Relaxed point defects in Ho2TeSiO4 (Pbcm)

Each is one defect in a periodic cell, named by the atoms that it adds and removes. Nearby atoms may have rearranged, and its site needn't be the most stable one. Unless it was free, the lattice is the bulk crystal's, which may come from another functional.

Ho in place of one O atom (Ho33O63Si16Te16, charge -2, atomic moments summing to 0.9 μB), loosely relaxed in r2SCAN:
128
Lattice="0 6.9335 -10.9916 0 6.9335 10.9916 12.1403 6.9335 0" pbc="T T T"
Ho 0.569 7.018 -8.642
Te 2.465 9.602 -8.351
Ho 5.389 10.586 -8.278
Te 9.687 13.2 -8.268
O 0.352 5.257 -6.776
O 5.729 8.791 -6.802
O 6.394 12.203 -6.814
O 11.828 15.687 -6.816
O 4.38 10.89 -5.852
O 7.757 14.324 -5.872
O 10.468 10.884 -5.842
O 1.715 7.419 -5.719
Ho 9.825 15.598 -5.551
Si 0.708 8.669 -5.532
Ho 3.698 8.667 -5.522
Si 6.744 8.711 -5.5
Si 5.377 12.128 -5.518
Ho 8.437 12.121 -5.525
Si 11.46 12.142 -5.51
Ho 2.335 5.232 -5.447
O 1.68 9.944 -5.215
O 7.746 9.948 -5.19
O 10.478 13.393 -5.155
O 4.502 6.474 -5.043
O 0.302 5.141 -4.179
O 5.708 8.683 -4.213
O 6.392 12.046 -4.216
O 11.819 15.546 -4.224
Ho 5.406 6.76 -2.799
Te 8.461 7.695 -2.833
Te 9.589 11.168 -2.771
Ho 5.434 13.705 -2.82
Ho 11.467 13.706 -2.773
Te 8.546 14.596 -2.766
Ho 0.577 3.332 -2.691
Te 3.57 4.29 -2.732
Te 2.494 7.696 -2.732
Ho 0.608 10.235 -2.735
Ho 6.681 10.242 -2.716
Te 3.535 11.203 -2.711
O 11.629 8.783 -1.401
O 0.275 5.201 -1.305
O 6.38 5.162 -1.32
O 5.701 8.59 -1.292
O 0.105 11.918 -1.331
O 6.348 12.16 -1.294
O 5.743 15.48 -1.303
O 11.812 15.554 -1.298
Ho 1.899 13.131 -0.908
O 10.253 6.492 -0.572
O 1.576 3.027 -0.474
O 7.656 9.981 -0.383
O 7.676 16.898 -0.378
O 4.373 6.442 -0.329
O 1.739 9.795 -0.284
O 10.454 13.478 -0.334
Si 0.711 1.555 -0.182
O 4.277 13.385 -0.232
Ho 8.453 5.272 -0.067
Ho 9.793 8.734 -0.089
Ho 3.674 15.682 -0.055
Ho 9.785 15.797 -0.077
Ho 2.301 5.103 0.041
Si 5.382 5.215 -0.012
Ho 3.724 8.543 0.003
Si 0.676 8.614 0.018
Si 6.746 8.684 -0.011
Si 5.357 12.199 0.025
Ho 8.414 12.24 -0.031
Si 11.397 12.194 -0.008
Si 6.75 15.612 0.001
Si 11.477 19.345 0.152
O 4.433 3.945 0.347
O 7.74 7.446 0.305
O 10.381 10.97 0.309
O 7.785 14.415 0.347
O 1.592 7.319 0.382
O 4.605 10.808 0.447
O 10.406 18.003 0.414
Ho 2.521 11.506 1.006
O 11.799 8.823 1.18
O 0.276 5.25 1.297
O 6.388 5.311 1.29
O 5.759 8.678 1.315
O 6.416 12.33 1.299
O 5.736 15.673 1.298
O 11.783 15.679 1.298
O 0.425 11.729 1.47
Ho 0.594 7.073 2.748
Ho 6.761 7.115 2.716
Te 8.568 9.688 2.696
Ho 11.51 10.522 2.68
Ho 5.539 10.596 2.736
Te 8.515 16.645 2.733
Te 3.546 6.135 2.756
Te 2.639 9.435 2.84
Te 9.648 13.14 2.776
Ho 6.758 14.097 2.781
Ho 11.385 17.482 2.793
Te 3.669 13.238 2.989
O 0.324 5.264 4.196
O 5.789 8.743 4.173
O 6.451 12.184 4.222
O 11.815 15.655 4.19
O 7.684 14.365 5.116
O 1.654 7.404 5.156
O 4.433 10.871 5.181
O 10.465 10.876 5.162
Ho 2.341 5.21 5.519
Si 0.695 8.677 5.499
Ho 3.788 8.691 5.476
Si 6.815 8.667 5.465
Si 5.409 12.125 5.51
Ho 8.441 12.127 5.516
Si 11.444 12.129 5.496
Ho 9.78 15.587 5.477
O 4.441 6.477 5.829
O 7.793 9.915 5.773
O 1.669 9.95 5.769
O 10.461 13.386 5.838
O 0.316 5.127 6.796
O 5.797 8.613 6.761
O 6.433 12.008 6.803
O 11.8 15.551 6.777
Te 2.627 7.954 8.081
Te 9.603 11.075 8.226
Ho 6.718 10.217 8.266
Ho 11.335 13.689 8.319

Ho in place of one O atom (Ho33O63Si16Te16, charge -4, atomic moments summing to 1 μB), loosely relaxed in r2SCAN:
128
Lattice="0 6.9335 -10.9916 0 6.9335 10.9916 12.1403 6.9335 0" pbc="T T T"
Te 2.47 9.737 -8.25
Ho 5.493 10.669 -8.324
Ho 0.622 7.117 -8.229
Te 9.625 13.125 -8.229
O 0.241 5.253 -6.756
O 5.68 8.768 -6.82
O 11.802 15.687 -6.763
O 6.412 12.232 -6.735
O 7.712 14.355 -5.86
O 1.627 7.412 -5.825
O 4.389 10.872 -5.761
O 10.402 10.858 -5.794
Ho 3.719 8.645 -5.558
Si 6.737 8.655 -5.567
Si 0.676 8.673 -5.463
Si 5.376 12.122 -5.454
Ho 8.396 12.124 -5.481
Si 11.387 12.104 -5.47
Ho 9.772 15.58 -5.51
Ho 2.292 5.234 -5.28
O 7.72 9.906 -5.204
O 4.423 6.432 -5.12
O 1.65 9.917 -5.083
O 10.441 13.38 -5.137
O 0.259 5.097 -4.159
O 5.755 8.584 -4.228
O 6.401 12.029 -4.159
O 11.794 15.515 -4.174
Ho 5.436 6.747 -2.806
Te 2.491 7.613 -2.774
Te 8.55 7.648 -2.817
Te 9.654 11.093 -2.77
Te 8.579 14.551 -2.797
Ho 0.622 3.249 -2.71
Te 3.566 4.193 -2.681
Ho 0.677 10.204 -2.72
Ho 6.726 10.221 -2.727
Ho 11.459 13.678 -2.709
Te 3.615 11.063 -2.644
Ho 5.394 13.671 -2.636
O 5.797 15.494 -1.453
O 0.338 5.129 -1.327
O 6.395 5.203 -1.294
O 5.766 8.62 -1.343
O 11.774 8.575 -1.313
O 0.312 12.068 -1.306
O 11.831 15.548 -1.325
O 6.376 12.33 -1.141
O 7.772 9.906 -0.47
O 1.574 3.011 -0.404
O 10.45 6.468 -0.361
O 1.658 9.936 -0.366
O 10.557 13.422 -0.394
O 4.165 13.525 -0.427
O 4.421 6.605 -0.345
O 7.643 16.821 -0.343
Ho 8.449 12.234 -0.156
Ho 3.756 8.859 -0.105
Ho 9.705 15.662 -0.089
Si 0.66 1.727 -0.004
Ho 8.401 5.129 0.046
Ho 2.369 5.274 0.012
Si 5.373 5.336 -0.007
Si 0.684 8.675 -0.002
Si 6.792 8.683 -0.042
Ho 9.769 8.69 -0.039
Si 11.481 12.141 -0.01
Ho 2.428 12.237 0.022
Si 11.436 19.09 -0.01
O 4.363 4.117 0.316
O 1.653 7.411 0.303
O 7.766 7.431 0.307
O 10.497 10.897 0.317
O 1.579 14.327 0.343
O 7.956 14.4 0.328
Si 6.561 15.503 0.313
O 10.455 17.836 0.337
Si 5.493 12.616 0.381
O 4.525 11.133 0.499
O 5.774 8.78 1.244
O 0.381 5.26 1.273
O 6.405 5.375 1.287
O 11.769 8.756 1.283
O 6.931 11.866 1.321
O 0.268 12.223 1.307
O 11.807 15.694 1.283
Ho 4.699 14.736 2.004
Ho 5.461 10.706 2.584
Ho 7.136 13.78 2.612
Te 2.517 9.473 2.681
Ho 11.521 10.563 2.742
Te 8.571 16.619 2.715
Ho 11.494 17.523 2.721
Te 3.601 6.196 2.801
Ho 0.693 7.11 2.764
Ho 6.72 7.191 2.782
Te 8.639 9.65 2.768
Te 9.901 13.136 2.802
Te 3.142 12.644 2.97
O 0.376 5.204 4.249
O 5.764 8.793 4.181
O 6.377 12.093 4.247
O 11.804 15.724 4.189
O 1.601 7.402 5.097
O 7.72 14.323 5.107
O 10.467 10.856 5.2
O 4.33 10.829 5.314
Ho 3.727 8.656 5.429
Ho 9.765 15.573 5.422
Ho 2.367 5.17 5.512
Si 0.674 8.683 5.488
Si 6.756 8.694 5.498
Si 5.352 12.064 5.527
Ho 8.396 12.097 5.507
Si 11.461 12.097 5.518
O 1.656 9.932 5.826
O 7.778 9.912 5.83
O 4.4 6.44 5.879
O 10.513 13.368 5.892
O 0.325 5.087 6.829
O 5.736 8.606 6.774
O 6.386 12.024 6.825
O 11.777 15.545 6.774
Te 2.395 7.588 8.113
Ho 11.446 13.658 8.225
Te 9.647 11.107 8.273
Ho 6.76 10.137 8.392
Ho 3.746 8.898 10.51

Ho in place of one Te atom (Ho33O64Si16Te15, charge +1), relaxed in r2SCAN:
128
Lattice="0 6.9335 -10.9916 0 6.9335 10.9916 12.1403 6.9335 0" pbc="T T T"
Ho 0.663 7.108 -8.247
Ho 5.431 10.563 -8.25
Te 9.67 13.189 -8.247
O 11.851 15.772 -6.93
O 0.359 5.235 -6.786
O 5.809 8.723 -6.829
O 6.399 12.236 -6.788
O 1.628 7.397 -5.898
Ho 3.739 8.572 -5.873
O 4.434 10.847 -5.857
O 1.845 9.976 -5.838
O 10.474 10.903 -5.83
O 7.756 14.336 -5.823
Si 0.75 8.748 -5.662
Ho 2.354 5.225 -5.484
Si 6.78 8.658 -5.492
Si 5.383 12.113 -5.494
Ho 8.425 12.131 -5.51
Si 11.465 12.15 -5.506
Ho 9.792 15.602 -5.508
O 4.412 6.433 -5.156
O 7.74 9.926 -5.148
O 10.548 13.443 -5.128
O 11.947 15.729 -4.318
O 0.336 5.129 -4.198
O 5.756 8.562 -4.216
O 6.391 12.053 -4.188
Ho 0.596 3.264 -2.881
Te 3.559 4.111 -2.768
Ho 5.39 6.735 -2.804
Te 2.453 7.647 -2.83
Te 8.594 7.65 -2.766
Ho 6.731 10.185 -2.779
Te 9.657 11.111 -2.756
Te 3.559 11.046 -2.736
Ho 5.388 13.668 -2.705
Ho 11.492 13.653 -2.749
Te 8.592 14.582 -2.745
Ho 0.599 10.197 -2.624
O 0.347 4.994 -1.277
O 6.391 5.124 -1.319
O 5.749 8.565 -1.335
O 6.39 12.04 -1.312
O 0.338 12.062 -1.307
O 5.752 15.495 -1.285
O 11.801 15.509 -1.292
O 11.951 8.807 -1.184
O 4.392 6.442 -0.352
O 10.551 6.515 -0.379
O 1.644 9.913 -0.359
O 7.723 9.911 -0.367
O 4.409 13.365 -0.351
O 10.542 13.368 -0.371
O 7.738 16.862 -0.359
Ho 2.391 5.297 -0.192
Ho 3.723 8.707 -0.091
Si 5.384 5.182 -0.011
Ho 8.426 5.204 0.003
Si 6.76 8.64 -0.023
Si 0.685 8.651 0.01
Ho 9.795 8.676 -0.007
Si 5.39 12.115 0.002
Ho 8.422 12.146 -0.046
Si 11.462 12.084 0.014
Ho 2.355 12.157 -0.018
Si 6.781 15.593 -0.012
Ho 9.788 15.598 0.015
Si 11.467 19.088 0
Si 0.753 1.818 0.159
O 1.848 3.046 0.339
O 1.655 7.39 0.327
O 7.765 7.406 0.313
O 7.771 14.345 0.333
O 10.473 17.843 0.326
O 4.442 3.912 0.354
O 4.411 10.865 0.356
O 10.403 10.894 0.388
O 1.632 14.334 0.391
Ho 3.743 15.506 0.364
O 0.32 5.205 1.331
O 6.401 5.308 1.281
O 5.706 8.679 1.254
O 0.36 12.172 1.281
O 6.418 12.205 1.285
O 5.811 15.653 1.326
O 11.808 15.675 1.298
O 11.851 8.837 1.426
Ho 1.831 3.42 2.746
Te 3.441 5.969 2.744
Ho 0.631 7.094 2.743
Ho 6.702 7.085 2.746
Te 2.517 9.601 2.741
Te 8.382 9.648 2.741
Ho 5.395 10.569 2.741
Ho 11.031 10.667 2.742
Te 3.628 13.197 2.743
Te 9.637 13.265 2.745
Ho 6.77 14.056 2.746
Te 8.583 16.681 2.743
Ho 11.502 17.542 2.742
O 0.322 5.2 4.155
O 5.702 8.683 4.232
O 6.416 12.201 4.199
O 11.809 15.675 4.185
O 4.406 10.866 5.131
O 10.403 10.89 5.098
O 1.654 7.391 5.158
O 7.764 14.341 5.151
Si 6.756 8.64 5.508
Si 0.683 8.653 5.475
Si 5.389 12.114 5.483
Ho 8.42 12.14 5.531
Si 11.463 12.079 5.471
Ho 9.788 15.592 5.464
Ho 3.721 8.71 5.576
Ho 2.392 5.299 5.679
O 4.395 6.443 5.84
O 1.642 9.915 5.842
O 7.724 9.908 5.851
O 10.546 13.365 5.86
O 0.347 4.991 6.764
O 5.746 8.568 6.821
O 6.389 12.037 6.797
O 11.799 15.509 6.776
Te 9.658 11.109 8.244
Ho 11.492 13.648 8.227
Te 2.449 7.648 8.313
Ho 6.729 10.185 8.266

Ho in place of one Te atom (Ho33O64Si16Te15, charge +3), loosely relaxed in r2SCAN:
128
Lattice="0 6.9335 -10.9916 0 6.9335 10.9916 12.1403 6.9335 0" pbc="T T T"
Ho 5.495 10.533 -8.25
Ho 0.447 6.978 -8.243
Te 3.405 7.206 -8.245
Te 9.623 13.14 -8.246
O 11.897 15.732 -6.944
O 0.326 5.198 -6.795
O 5.825 8.76 -6.763
O 6.404 12.225 -6.802
O 1.881 9.892 -5.876
O 7.747 14.342 -5.853
O 1.577 7.326 -5.779
O 4.43 10.866 -5.831
O 10.452 10.885 -5.813
Si 0.748 8.697 -5.631
Ho 2.329 5.228 -5.467
Ho 3.829 8.666 -5.479
Si 6.824 8.66 -5.462
Si 5.391 12.13 -5.506
Ho 8.429 12.141 -5.467
Si 11.447 12.128 -5.495
Ho 9.786 15.621 -5.467
O 4.374 6.449 -5.153
O 7.775 9.923 -5.102
O 10.543 13.435 -5.137
O 11.931 15.744 -4.307
O 0.327 5.108 -4.196
O 5.79 8.554 -4.176
O 6.394 12.056 -4.193
Ho 0.59 3.248 -2.888
Te 3.563 4.093 -2.762
Te 2.458 7.61 -2.769
Ho 5.417 13.647 -2.762
Te 8.594 14.563 -2.773
Ho 5.419 6.714 -2.746
Te 8.592 7.628 -2.732
Ho 6.753 10.19 -2.736
Te 3.565 11.02 -2.746
Te 9.669 11.095 -2.727
Ho 11.489 13.629 -2.733
Ho 0.59 10.183 -2.616
O 0.36 4.975 -1.273
O 6.396 5.123 -1.314
O 5.745 8.578 -1.311
O 0.329 12.046 -1.307
O 6.382 12.05 -1.28
O 5.789 15.486 -1.329
O 11.81 15.484 -1.284
O 11.931 8.809 -1.199
O 10.54 6.503 -0.367
O 1.638 9.914 -0.354
O 7.717 9.92 -0.355
O 10.545 13.345 -0.373
O 4.371 13.378 -0.351
O 7.776 16.857 -0.403
O 4.404 6.459 -0.329
Ho 2.387 5.294 -0.178
Ho 3.717 8.729 -0.076
Si 5.392 5.194 -0.002
Ho 8.43 5.209 -0.038
Si 0.691 8.645 0.02
Si 6.755 8.649 0
Ho 9.786 8.69 -0.042
Ho 8.428 12.139 -0.007
Si 11.47 12.065 0.016
Ho 2.331 12.16 -0.034
Si 5.367 12.152 0.016
Ho 3.828 15.595 -0.027
Si 6.825 15.593 -0.044
Ho 9.8 15.584 -0.001
Si 11.448 19.066 -0.009
Si 0.75 1.762 0.124
O 4.433 3.929 0.324
O 7.749 7.411 0.347
O 1.589 14.264 0.265
O 7.791 14.335 0.312
O 10.454 17.821 0.311
O 1.879 2.962 0.369
O 1.674 7.398 0.369
O 4.371 10.929 0.429
O 10.424 10.87 0.407
O 0.336 5.192 1.329
O 6.404 5.292 1.294
O 5.704 8.705 1.281
O 0.327 12.138 1.291
O 6.339 12.268 1.34
O 5.826 15.692 1.258
O 11.807 15.663 1.305
O 11.901 8.793 1.439
Ho 1.953 3.205 2.742
Te 3.374 5.841 2.74
Ho 0.618 7.086 2.744
Ho 6.734 7.091 2.743
Te 2.539 9.688 2.741
Te 8.417 9.655 2.743
Ho 5.436 10.552 2.743
Ho 11.105 10.65 2.743
Te 9.638 13.248 2.746
Ho 6.758 14.097 2.743
Te 8.577 16.642 2.743
Ho 11.466 17.483 2.741
O 6.339 12.269 4.145
O 0.336 5.19 4.158
O 5.704 8.707 4.205
O 11.807 15.666 4.179
O 1.671 7.399 5.112
O 4.37 10.931 5.055
O 10.424 10.87 5.082
O 7.788 14.334 5.175
Si 0.69 8.647 5.464
Si 6.755 8.648 5.487
Ho 8.427 12.138 5.494
Si 11.471 12.063 5.471
Si 5.367 12.154 5.468
Ho 9.8 15.583 5.486
Ho 3.717 8.732 5.562
Ho 2.387 5.297 5.662
O 4.405 6.461 5.812
O 1.638 9.915 5.837
O 7.717 9.918 5.842
O 10.548 13.345 5.862
O 0.361 4.973 6.759
O 5.745 8.578 6.797
O 6.382 12.049 6.765
O 11.81 15.487 6.768
Te 2.458 7.614 8.248
Ho 6.753 10.19 8.221
Te 9.669 11.094 8.217
Ho 11.493 13.631 8.216

Ho in place of one Te atom (Ho33O64Si16Te15, charge +5), loosely relaxed in r2SCAN:
128
Lattice="0 6.9335 -10.9916 0 6.9335 10.9916 12.1403 6.9335 0" pbc="T T T"
Te 3.363 7.867 -8.251
Ho 5.614 10.506 -8.258
Ho 0.425 7.003 -8.206
Te 9.643 13.176 -8.246
O 11.948 15.836 -6.962
O 0.343 5.204 -6.785
O 5.871 8.756 -6.759
O 6.422 12.208 -6.816
O 4.451 10.843 -5.873
O 1.548 7.326 -5.838
O 1.887 9.926 -5.81
O 10.456 10.89 -5.814
O 7.741 14.341 -5.847
Si 0.762 8.721 -5.626
Si 6.85 8.645 -5.453
Si 5.405 12.107 -5.522
Ho 8.445 12.138 -5.455
Si 11.454 12.127 -5.488
Ho 2.319 5.236 -5.363
Ho 3.84 8.708 -5.368
Ho 9.762 15.62 -5.374
O 4.32 6.461 -5.236
O 7.798 9.909 -5.091
O 10.547 13.43 -5.125
O 11.932 15.735 -4.311
O 0.322 5.087 -4.176
O 5.812 8.528 -4.167
O 6.403 12.031 -4.205
Ho 0.576 3.215 -2.872
Te 2.444 7.548 -2.769
Te 8.59 7.571 -2.763
Te 3.583 10.97 -2.763
Ho 5.445 13.631 -2.801
Te 8.591 14.507 -2.76
Te 3.59 4.036 -2.74
Ho 5.444 6.697 -2.703
Ho 6.764 10.174 -2.727
Te 9.666 11.054 -2.711
Ho 11.483 13.586 -2.689
Ho 0.579 10.151 -2.619
O 6.412 5.099 -1.305
O 5.734 8.567 -1.317
O 0.326 12.038 -1.322
O 6.361 12.076 -1.27
O 5.819 15.463 -1.344
O 11.808 15.463 -1.277
O 0.361 4.95 -1.246
O 11.933 8.828 -1.152
O 10.543 6.512 -0.379
O 1.643 9.888 -0.37
O 7.692 9.915 -0.38
O 7.805 16.843 -0.414
O 4.427 6.436 -0.331
O 10.574 13.316 -0.336
O 4.331 13.396 -0.283
Ho 2.409 5.298 -0.22
Ho 9.75 8.705 -0.173
Ho 3.714 8.742 -0.072
Ho 2.324 12.19 -0.14
Ho 3.842 15.64 -0.148
Si 6.855 15.578 -0.058
Si 5.415 5.176 0.012
Ho 8.453 5.209 -0.048
Si 0.689 8.63 0.027
Si 6.738 8.639 -0.003
Si 11.475 12.014 0.047
Si 5.348 12.171 0.031
Ho 8.422 12.156 -0.042
Ho 9.814 15.595 -0.007
Si 11.461 19.086 -0.007
Si 0.79 1.807 0.14
O 1.911 3.02 0.298
O 7.745 7.409 0.331
O 1.602 14.291 0.289
O 7.825 14.327 0.313
O 10.478 17.837 0.324
O 4.469 3.908 0.37
O 1.647 7.367 0.403
O 10.389 10.843 0.423
O 4.353 10.935 0.414
O 5.874 15.682 1.248
O 6.43 5.281 1.308
O 5.681 8.692 1.273
O 0.353 12.182 1.288
O 11.808 15.666 1.314
O 0.33 5.073 1.387
O 6.308 12.29 1.36
O 12.048 8.935 1.524
Ho 1.683 3.418 2.735
Te 3.401 5.818 2.741
Ho 0.603 7.098 2.747
Ho 6.72 7.076 2.744
Te 2.549 9.718 2.741
Te 8.309 9.657 2.739
Ho 5.409 10.55 2.742
Ho 10.885 10.6 2.747
Te 9.647 13.25 2.747
Ho 6.816 14.1 2.743
Te 8.598 16.66 2.74
Ho 11.488 17.498 2.734
O 0.328 5.058 4.102
O 6.304 12.288 4.122
O 5.683 8.694 4.209
O 11.806 15.674 4.172
O 1.63 7.359 5.075
O 10.376 10.849 5.074
O 4.353 10.931 5.071
O 7.817 14.327 5.166
Si 11.473 12.009 5.443
Si 5.342 12.171 5.45
Si 0.685 8.631 5.46
Si 6.74 8.64 5.486
Ho 8.417 12.153 5.529
Ho 9.812 15.591 5.484
Ho 3.716 8.735 5.554
Ho 2.403 5.292 5.701
O 4.42 6.436 5.807
O 10.583 13.318 5.828
O 1.648 9.881 5.856
O 7.694 9.915 5.861
O 0.36 4.939 6.735
O 5.734 8.564 6.798
O 6.356 12.078 6.751
O 11.804 15.469 6.766
Te 2.442 7.545 8.236
Ho 6.766 10.173 8.208
Te 9.678 11.059 8.21
Ho 11.483 13.579 8.163

Ho in place of one Te atom (Ho33O64Si16Te15, charge -1, atomic moments summing to 1.6 μB), loosely relaxed in r2SCAN:
128
Lattice="0 6.9335 -10.9916 0 6.9335 10.9916 12.1403 6.9335 0" pbc="T T T"
Ho 0.616 7.17 -8.249
Ho 5.526 10.509 -8.236
Te 9.626 13.13 -8.245
O 0.333 5.261 -6.786
O 5.843 8.698 -6.79
O 6.419 12.213 -6.763
O 11.689 15.616 -6.803
O 1.631 7.416 -5.911
O 4.381 10.875 -5.901
Ho 3.734 8.607 -5.785
O 10.472 10.891 -5.828
O 7.735 14.341 -5.834
O 1.77 9.977 -5.702
Si 0.711 8.731 -5.633
Ho 2.35 5.228 -5.509
Si 6.805 8.628 -5.461
Si 5.37 12.107 -5.498
Ho 8.418 12.13 -5.484
Si 11.45 12.148 -5.501
Ho 9.79 15.607 -5.485
O 4.406 6.433 -5.14
O 7.768 9.9 -5.14
O 10.506 13.417 -5.116
O 11.929 15.671 -4.257
O 0.329 5.136 -4.2
O 5.77 8.559 -4.191
O 6.378 12.003 -4.188
Ho 0.616 3.275 -2.845
Te 3.552 4.134 -2.752
Ho 5.365 6.722 -2.766
Te 2.453 7.651 -2.809
Ho 6.72 10.176 -2.752
Te 9.648 11.104 -2.75
Ho 11.498 13.663 -2.754
Te 8.573 14.57 -2.764
Te 8.572 7.63 -2.734
Ho 0.618 10.204 -2.655
Te 3.544 11.076 -2.746
Ho 5.374 13.652 -2.738
O 0.317 5.028 -1.297
O 6.371 5.068 -1.302
O 5.728 8.568 -1.311
O 11.92 8.718 -1.259
O 6.386 12.035 -1.312
O 0.328 12.062 -1.296
O 5.762 15.489 -1.303
O 11.796 15.515 -1.289
O 4.415 6.437 -0.381
O 10.502 6.477 -0.384
O 1.637 9.927 -0.36
O 7.703 9.914 -0.364
O 4.401 13.352 -0.363
O 10.497 13.371 -0.387
O 7.764 16.831 -0.359
Ho 2.348 5.269 -0.092
Si 5.363 5.165 0.009
Ho 8.412 5.197 -0.015
Ho 3.706 8.649 -0.006
Si 6.744 8.648 -0.008
Si 0.676 8.671 0.01
Ho 9.779 8.667 -0.016
Ho 2.346 12.131 0.032
Si 5.379 12.106 -0.007
Ho 8.426 12.106 -0.001
Si 11.443 12.105 0.003
Si 6.802 15.562 -0.034
Ho 9.79 15.579 0.014
Si 11.444 19.074 0.001
Si 0.702 1.768 0.117
O 1.764 3.009 0.175
Ho 3.747 15.509 0.24
O 7.733 7.405 0.336
O 7.786 14.311 0.31
O 10.458 17.823 0.321
O 4.384 3.925 0.416
O 1.653 7.426 0.354
O 4.4 10.86 0.357
O 10.439 10.871 0.357
O 1.621 14.319 0.395
O 0.294 5.291 1.303
O 6.414 5.279 1.273
O 5.709 8.715 1.278
O 11.681 8.671 1.289
O 0.324 12.181 1.29
O 6.401 12.2 1.285
O 5.836 15.628 1.293
O 11.801 15.683 1.301
Ho 2.422 3.475 2.65
Ho 0.673 7.104 2.733
Te 2.482 9.728 2.743
Te 8.463 9.669 2.748
Ho 11.35 10.543 2.743
Ho 5.403 10.589 2.748
Te 9.652 13.156 2.745
Te 3.611 13.286 2.741
Ho 6.776 14.043 2.746
Te 8.626 16.588 2.747
Te 3.591 6.262 2.764
Ho 6.712 7.102 2.752
Ho 11.492 17.541 2.752
O 0.326 5.307 4.19
O 5.717 8.729 4.22
O 6.404 12.207 4.204
O 11.812 15.674 4.191
O 4.4 10.874 5.128
O 10.463 10.879 5.122
O 1.676 7.432 5.164
O 7.79 14.312 5.185
Si 0.686 8.673 5.483
Ho 3.714 8.671 5.509
Si 6.753 8.654 5.504
Si 5.382 12.118 5.496
Ho 8.434 12.11 5.491
Si 11.462 12.115 5.483
Ho 9.796 15.58 5.481
Ho 2.36 5.276 5.599
O 1.636 9.94 5.85
O 4.42 6.442 5.894
O 7.713 9.918 5.86
O 10.507 13.373 5.874
O 0.336 5.041 6.787
O 5.736 8.573 6.806
O 6.389 12.038 6.801
O 11.803 15.516 6.781
Ho 6.719 10.182 8.244
Te 9.651 11.106 8.234
Te 2.462 7.663 8.299
Ho 11.498 13.665 8.252

Ho in place of one Te atom (Ho33O64Si16Te15, charge -3), loosely relaxed in r2SCAN:
128
Lattice="0 6.9335 -10.9916 0 6.9335 10.9916 12.1403 6.9335 0" pbc="T T T"
Ho 0.657 7.2 -8.249
Ho 5.545 10.558 -8.248
Te 9.624 13.127 -8.245
O 0.33 5.237 -6.781
O 5.865 8.698 -6.798
O 11.671 15.619 -6.802
O 6.43 12.226 -6.749
Ho 3.641 8.564 -6.182
O 4.389 10.861 -5.951
O 1.582 7.377 -5.906
O 10.455 10.893 -5.812
O 7.753 14.346 -5.825
O 1.771 9.972 -5.721
Si 0.71 8.73 -5.649
Ho 2.349 5.222 -5.479
Si 5.363 12.087 -5.498
Ho 8.413 12.133 -5.471
Si 11.451 12.139 -5.498
Ho 9.793 15.604 -5.479
Si 6.789 8.624 -5.447
O 4.402 6.444 -5.184
O 7.765 9.898 -5.149
O 10.518 13.415 -5.116
O 11.933 15.683 -4.268
O 0.324 5.118 -4.192
O 6.372 11.988 -4.186
O 5.824 8.538 -4.139
Ho 0.641 3.261 -2.832
Te 3.563 4.14 -2.753
Ho 5.342 6.735 -2.79
Te 2.434 7.638 -2.798
Ho 11.516 13.659 -2.75
Te 8.605 14.57 -2.771
Te 8.605 7.636 -2.732
Ho 0.64 10.192 -2.665
Ho 6.713 10.172 -2.748
Te 3.551 11.076 -2.749
Te 9.643 11.116 -2.742
Ho 5.34 13.667 -2.714
O 5.822 15.47 -1.358
O 0.307 5.026 -1.289
O 6.374 5.057 -1.315
O 5.742 8.555 -1.308
O 0.324 12.05 -1.306
O 6.38 12.053 -1.303
O 11.792 15.518 -1.285
O 11.932 8.746 -1.236
O 4.423 6.424 -0.405
O 10.518 6.483 -0.384
O 1.637 9.922 -0.36
O 7.708 9.925 -0.374
O 10.501 13.376 -0.372
O 7.764 16.832 -0.352
O 4.4 13.376 -0.317
Ho 2.356 5.282 -0.113
Si 6.791 15.557 -0.054
Si 5.363 5.151 -0.005
Ho 8.413 5.203 -0.033
Ho 3.711 8.619 0.036
Si 0.672 8.673 0.016
Si 6.761 8.652 -0.016
Ho 9.795 8.674 -0.025
Ho 2.348 12.15 -0.013
Si 5.374 12.118 0.005
Ho 8.422 12.117 -0.006
Si 11.443 12.105 0.017
Ho 9.786 15.587 0.01
Si 11.45 19.072 -0.002
Si 0.712 1.796 0.146
O 1.77 3.042 0.202
O 7.757 7.415 0.324
O 7.794 14.316 0.297
O 10.449 17.829 0.308
O 4.393 3.921 0.447
O 1.629 7.417 0.377
O 4.414 10.857 0.361
O 10.43 10.877 0.36
O 1.582 14.307 0.404
Ho 3.65 15.489 0.675
O 6.43 5.292 1.246
O 0.287 5.281 1.321
O 5.743 8.731 1.275
O 11.671 8.685 1.297
O 0.327 12.167 1.283
O 6.409 12.208 1.291
O 5.868 15.628 1.299
O 11.795 15.693 1.303
Ho 2.396 3.618 2.73
Te 3.646 6.377 2.743
Ho 0.714 7.092 2.749
Ho 6.713 7.101 2.744
Te 2.472 9.746 2.742
Te 8.477 9.667 2.746
Ho 11.359 10.534 2.745
Ho 5.426 10.573 2.744
Te 9.642 13.14 2.747
Te 3.603 13.178 2.746
Ho 6.792 14.061 2.749
Te 8.632 16.592 2.747
Ho 11.509 17.547 2.75
O 0.279 5.285 4.174
O 5.74 8.728 4.215
O 6.409 12.206 4.199
O 11.798 15.689 4.191
O 1.634 7.417 5.122
O 4.411 10.858 5.129
O 10.429 10.873 5.134
O 7.788 14.314 5.191
Ho 3.708 8.616 5.451
Si 0.674 8.673 5.48
Si 6.758 8.65 5.507
Si 5.374 12.118 5.485
Ho 8.421 12.113 5.498
Si 11.439 12.104 5.479
Ho 9.786 15.582 5.481
Ho 2.357 5.272 5.592
O 4.424 6.427 5.897
O 1.635 9.925 5.851
O 7.707 9.922 5.865
O 10.498 13.374 5.868
O 0.309 5.024 6.781
O 5.739 8.556 6.8
O 6.382 12.053 6.793
O 11.793 15.518 6.78
Ho 6.713 10.171 8.24
Te 9.643 11.117 8.235
Ho 11.518 13.659 8.245
Te 2.44 7.646 8.294
